Relaxed surfaces of NaCd2InTe4 (I-42m)

Miller indices refer to the conventional cell with roughly a = 6.7 Å, c = 13.1 Å. A slab's termination, or an adsorbate's site, needn't be the most stable one. Unless it was free, the lattice is the bulk crystal's, which may come from another functional.

A (110) slab (6 Cd, 3 In, 3 Na and 12 Te atoms), relaxed in r2SCAN with the first 8 atoms held:
24
Lattice="8.0021 0 0 -2.2787 7.6708 0 0 0 26.9076" pbc="T T F"
Te 6.68 0.987 12.195
Cd 4.001 0 12.32
Cd -1.139 3.835 12.32
Te 1.539 4.822 12.444
Na 0 0 14.712
Te 2.827 1.031 14.712
In 2.862 3.835 14.712
Te 5.541 4.667 14.712
Te 1.502 4.85 6.962
Te 6.745 0.938 7.553
Cd -0.715 3.715 8.094
Cd 1.959 7.298 8.094
Na 2.685 3.967 9.653
In 7.989 0.01 9.892
Te 2.645 0.938 9.996
Te 5.577 4.868 9.996
Te 1.53 4.829 16.97
Cd 3.965 0.021 17.136
Cd 6.832 3.864 17.136
Te 6.681 0.986 17.28
In -1.824 7.332 18.919
Na 2.931 3.784 19.425
Te 2.845 0.723 19.627
Te 5.84 4.737 19.627

A (102) slab (10 Cd, 5 In, 5 Na and 20 Te atoms), relaxed in r2SCAN:
40
Lattice="6.7675 0 0 0 18.6476 0 0 0 24.3185" pbc="T T F"
Te 1.213 7.015 7.046
Te 2.061 2.581 7.252
Te 1.799 16.038 7.332
Na 0.323 0.109 7.441
Te 1.66 11.47 7.607
Cd 0.37 4.533 8.104
Cd 0.34 13.891 8.229
In 0.234 9.199 8.279
Na 3.226 6.756 9.399
Te 4.944 18.511 9.638
In 3.294 16.242 9.653
Cd 3.154 2.136 9.756
Te 4.848 13.864 9.835
Te 5.046 4.378 9.926
Cd 3.282 11.496 9.966
Te 4.978 9.199 10.121
Cd 6.693 18.495 11.864
Te 1.697 16.221 11.988
Te 1.613 6.705 12.132
Te 1.613 2.118 12.186
In 6.715 4.412 12.159
Na 6.745 13.736 12.159
Te 1.697 11.25 12.331
Cd 6.693 8.976 12.455
Te 4.978 18.272 14.197
Te 5.046 4.445 14.393
Cd 3.282 15.975 14.352
Te 4.848 13.607 14.484
Cd 3.154 6.687 14.562
Te 4.944 8.96 14.68
In 3.294 11.229 14.665
Na 3.226 2.067 14.919
In 0.234 18.272 16.039
Cd 0.34 13.58 16.09
Cd 0.37 4.291 16.214
Te 1.66 16.001 16.712
Na 0.323 8.714 16.878
Te 1.799 11.433 16.986
Te 2.061 6.242 17.066
Te 1.213 1.809 17.272

A (001) slab (4 Cd, 2 In, 2 Na and 8 Te atoms), relaxed in r2SCAN:
16
Lattice="6.7675 0 0 0 6.7675 0 0 0 27.6472" pbc="T T F"
Te 2.016 1.672 8.892
Cd 0 3.384 8.921
Te 4.752 5.096 8.892
Na 0 0 10.51
In 3.384 3.384 10.657
Te 5.047 1.788 12.263
Te 1.72 4.98 12.263
Cd 3.384 0 13.751
Cd 0 3.384 13.896
Te 1.663 1.596 15.384
Te 5.104 5.172 15.384
In 0 0 16.991
Na 3.384 3.384 17.137
Cd 3.384 0 18.726
Te 5.399 1.712 18.755
Te 1.368 5.056 18.755

A (101) slab (12 Cd, 6 In, 6 Na and 24 Te atoms), relaxed in r2SCAN with the first 26 atoms held:
48
Lattice="8.0021 0 0 -2.2787 12.2654 0 0 0 32.7766" pbc="T T F"
Cd 4.001 5.601 11.899
Cd -1.139 11.734 11.899
Te 1.322 4.887 12.591
Te 4.184 11.02 12.591
Na 5.14 1.335 13.396
Na 0 7.468 13.396
Te 2.313 0.691 14.2
Te 5.175 6.823 14.2
Cd 1.139 3.202 14.892
Cd 4.001 9.335 14.892
Te 6.463 2.682 15.739
Te 1.322 8.815 15.739
In 5.14 5.069 16.388
In 0 11.202 16.388
Te 2.462 4.549 17.037
Te 5.323 10.682 17.037
Cd 6.28 0.804 17.885
Cd 1.139 6.936 17.885
Te 3.601 0.09 18.577
Te 6.463 6.222 18.577
Na 2.279 2.671 19.381
Na 5.14 8.803 19.381
Te 7.453 2.026 20.185
Te 2.313 8.159 20.185
Cd 6.28 4.538 20.877
Cd 1.139 10.67 20.877
Te 0.32 5.452 8.134
Te 3.074 11.483 8.168
Na -1.896 10.931 8.545
Cd -1.179 7.226 9.529
Cd 4.296 1.342 9.563
Te 4.036 7.298 9.596
Te 1.464 1.274 9.7
In 0.203 3.759 10.263
In 2.929 9.778 10.359
Te 0.142 9.369 10.904
Te 5.522 3.273 11.111
Te 3.532 4.172 21.657
Te -1.52 10.189 21.874
In 2.038 6.457 22.431
In 7.414 0.414 22.509
Te 2.417 12.063 23.033
Cd 2.907 1.982 23.238
Te -0.571 5.716 23.202
Cd 5.611 7.854 23.205
Na 0.93 9.748 24.303
Te 3.258 7.669 24.605
Te 0.657 1.499 24.685
